Relaxed structures from a DFT study of atomic C adsorbed on Rh(111) precovered with 13.9 O per nm²

They can include metastable forms and reference structures, such as a clean host or a free molecule. Learned potentials proposed many of the starting structures, and made any amorphous part.

A slab (CO14Rh64), relaxed in rev-vdW-DF2 with the first 32 atoms held:
79
Lattice="10.7803 0 0 -5.3901 9.336 0 0 0 20" pbc="T T F"
Rh 0 1.556 6
Rh 2.695 1.556 6
Rh 5.39 1.556 6
Rh 8.085 1.556 6
Rh -1.347 3.89 6
Rh 1.347 3.89 6
Rh 4.043 3.89 6
Rh 6.738 3.89 6
Rh -2.695 6.224 6
Rh 0 6.224 6
Rh 2.695 6.224 6
Rh 5.39 6.224 6
Rh -4.043 8.558 6
Rh -1.348 8.558 6
Rh 1.348 8.558 6
Rh 4.043 8.558 6
Rh 1.347 0.778 8.2
Rh 4.043 0.778 8.2
Rh 6.738 0.778 8.2
Rh 9.433 0.778 8.2
Rh 0 3.112 8.2
Rh 2.695 3.112 8.2
Rh 5.39 3.112 8.2
Rh 8.085 3.112 8.2
Rh -1.347 5.446 8.2
Rh 1.347 5.446 8.2
Rh 4.043 5.446 8.2
Rh 6.738 5.446 8.2
Rh -2.695 7.78 8.2
Rh 0 7.78 8.2
Rh 2.695 7.78 8.2
Rh 5.39 7.78 8.2
Rh 0.041 0.009 10.349
Rh 2.708 4.628 10.349
Rh 5.35 0.023 10.364
Rh 8.092 0.081 10.361
Rh -1.33 2.345 10.385
Rh 1.347 2.334 10.388
Rh 4.047 2.332 10.401
Rh 6.734 2.344 10.393
Rh -0.001 4.648 10.385
Rh 5.402 4.651 10.411
Rh 8.076 4.673 10.37
Rh -4.021 7.001 10.411
Rh -1.357 7 10.393
Rh 1.281 6.956 10.361
Rh 4.132 6.95 10.363
Rh -2.69 9.333 10.401
C 2.715 7.769 11.444
Rh -0.014 1.612 12.614
Rh -1.306 3.866 12.599
Rh 1.292 3.875 12.614
Rh 2.672 1.57 12.702
Rh 5.392 1.552 12.725
Rh 8.091 1.571 12.725
Rh 6.75 3.897 12.732
Rh -2.695 6.21 12.732
Rh -0.01 6.212 12.725
Rh -1.342 8.559 12.725
Rh 1.361 8.55 12.72
Rh 4.005 3.91 12.786
Rh 2.67 6.23 12.753
Rh 5.373 6.234 12.8
Rh -4.079 8.581 12.786
Rh 4.025 8.577 12.753
O 4.02 0.791 13.88
O 6.765 0.751 13.908
O 9.474 0.837 13.89
O 1.282 0.872 13.882
O 2.581 3.122 13.882
O 5.396 3.108 13.906
O 8.176 3.13 13.874
O -1.317 5.359 13.874
O 1.318 5.381 13.891
O 6.745 5.442 13.917
O -2.688 7.777 13.906
O 0.037 7.77 13.908
O 3.988 5.482 13.958
O 5.331 7.809 13.958

A slab (CO14Rh64), relaxed in rev-vdW-DF2 with the first 32 atoms held:
79
Lattice="10.7803 0 0 -5.3901 9.336 0 0 0 20" pbc="T T F"
Rh 0 1.556 6
Rh 2.695 1.556 6
Rh 5.39 1.556 6
Rh 8.085 1.556 6
Rh -1.347 3.89 6
Rh 1.347 3.89 6
Rh 4.043 3.89 6
Rh 6.738 3.89 6
Rh -2.695 6.224 6
Rh 0 6.224 6
Rh 2.695 6.224 6
Rh 5.39 6.224 6
Rh -4.043 8.558 6
Rh -1.348 8.558 6
Rh 1.348 8.558 6
Rh 4.043 8.558 6
Rh 1.347 0.778 8.2
Rh 4.043 0.778 8.2
Rh 6.738 0.778 8.2
Rh 9.433 0.778 8.2
Rh 0 3.112 8.2
Rh 2.695 3.112 8.2
Rh 5.39 3.112 8.2
Rh 8.085 3.112 8.2
Rh -1.347 5.446 8.2
Rh 1.347 5.446 8.2
Rh 4.043 5.446 8.2
Rh 6.738 5.446 8.2
Rh -2.695 7.78 8.2
Rh 0 7.78 8.2
Rh 2.695 7.78 8.2
Rh 5.39 7.78 8.2
Rh 1.253 6.96 10.337
Rh 4.121 6.957 10.342
Rh 0.045 0.022 10.372
Rh 5.35 0.018 10.373
Rh 8.091 0.086 10.36
Rh -1.334 2.345 10.394
Rh 1.351 2.334 10.4
Rh 4.043 2.316 10.373
Rh 6.732 2.343 10.392
Rh 2.704 4.623 10.367
Rh -2.694 4.666 10.386
Rh -0.002 4.652 10.392
Rh 5.396 4.657 10.391
Rh -4.015 7.009 10.379
Rh -1.363 7 10.409
Rh -2.694 9.333 10.413
C 2.684 7.766 11.418
Rh 4.063 3.924 12.602
Rh 2.77 6.185 12.638
Rh 5.341 6.183 12.635
Rh -0.001 1.541 12.739
Rh 2.696 1.563 12.744
Rh 8.089 1.558 12.74
Rh -1.339 3.896 12.701
Rh 1.38 3.913 12.725
Rh 6.733 3.891 12.693
Rh -2.707 6.218 12.745
Rh 1.371 8.548 12.717
Rh 4.026 8.52 12.725
Rh 5.387 1.559 12.755
Rh 0.045 6.229 12.778
Rh -4.084 8.521 12.785
Rh -1.337 8.548 12.759
O 6.762 0.749 13.92
O 9.418 0.721 13.911
O 1.338 0.777 13.918
O 4.041 0.781 13.911
O 0.011 3.13 13.883
O 8.082 3.127 13.883
O 2.768 3.183 13.872
O 5.352 3.185 13.875
O -1.332 5.431 13.906
O 6.648 5.446 13.876
O 1.504 5.495 13.917
O 5.286 7.669 13.924
O -2.699 7.757 13.923
O 0.064 7.791 13.934

A slab (O14Rh64), relaxed in rev-vdW-DF2 with the first 32 atoms held:
78
Lattice="10.7803 0 0 -5.3901 9.336 0 0 0 20" pbc="T T F"
Rh 0 1.556 6
Rh 2.695 1.556 6
Rh 5.39 1.556 6
Rh 8.085 1.556 6
Rh -1.347 3.89 6
Rh 1.347 3.89 6
Rh 4.043 3.89 6
Rh 6.738 3.89 6
Rh -2.695 6.224 6
Rh 0 6.224 6
Rh 2.695 6.224 6
Rh 5.39 6.224 6
Rh -4.043 8.558 6
Rh -1.348 8.558 6
Rh 1.348 8.558 6
Rh 4.043 8.558 6
Rh 1.347 0.778 8.2
Rh 4.043 0.778 8.2
Rh 6.738 0.778 8.2
Rh 9.433 0.778 8.2
Rh 0 3.112 8.2
Rh 2.695 3.112 8.2
Rh 5.39 3.112 8.2
Rh 8.085 3.112 8.2
Rh -1.347 5.446 8.2
Rh 1.347 5.446 8.2
Rh 4.043 5.446 8.2
Rh 6.738 5.446 8.2
Rh -2.695 7.78 8.2
Rh 0 7.78 8.2
Rh 2.695 7.78 8.2
Rh 5.39 7.78 8.2
Rh 2.706 4.662 10.343
Rh -5.38 9.33 10.343
Rh 5.383 0.004 10.363
Rh -1.337 2.334 10.37
Rh 1.346 2.335 10.38
Rh 4.047 2.331 10.39
Rh 6.741 2.332 10.374
Rh 0.006 4.659 10.37
Rh 5.395 4.666 10.389
Rh 8.078 4.672 10.363
Rh -4.038 6.999 10.389
Rh -1.344 7 10.374
Rh 1.358 7.002 10.37
Rh 4.041 7.003 10.38
Rh -2.69 9.334 10.39
Rh 2.7 9.327 10.37
Rh -0.02 1.6 12.606
Rh -1.298 3.862 12.592
Rh 1.3 3.886 12.606
Rh 2.676 6.267 12.604
Rh 1.397 8.53 12.594
Rh 3.995 8.553 12.604
Rh 5.396 1.547 12.715
Rh 2.667 1.572 12.704
Rh 8.092 1.552 12.657
Rh 6.749 3.89 12.716
Rh -2.689 6.214 12.716
Rh 0.007 6.22 12.657
Rh 5.363 6.24 12.704
Rh -1.336 8.558 12.715
Rh 4.002 3.913 12.765
Rh -4.083 8.582 12.765
O 6.79 0.704 13.843
O 9.444 0.77 13.826
O 8.178 3.104 13.843
O -1.294 5.371 13.843
O 1.36 5.441 13.826
O 0.091 7.772 13.843
O 4.027 0.787 13.871
O 1.272 0.864 13.876
O 2.583 3.135 13.876
O 5.395 3.109 13.895
O 3.966 5.532 13.875
O 6.722 5.455 13.872
O -2.69 7.777 13.895
O 5.278 7.803 13.876
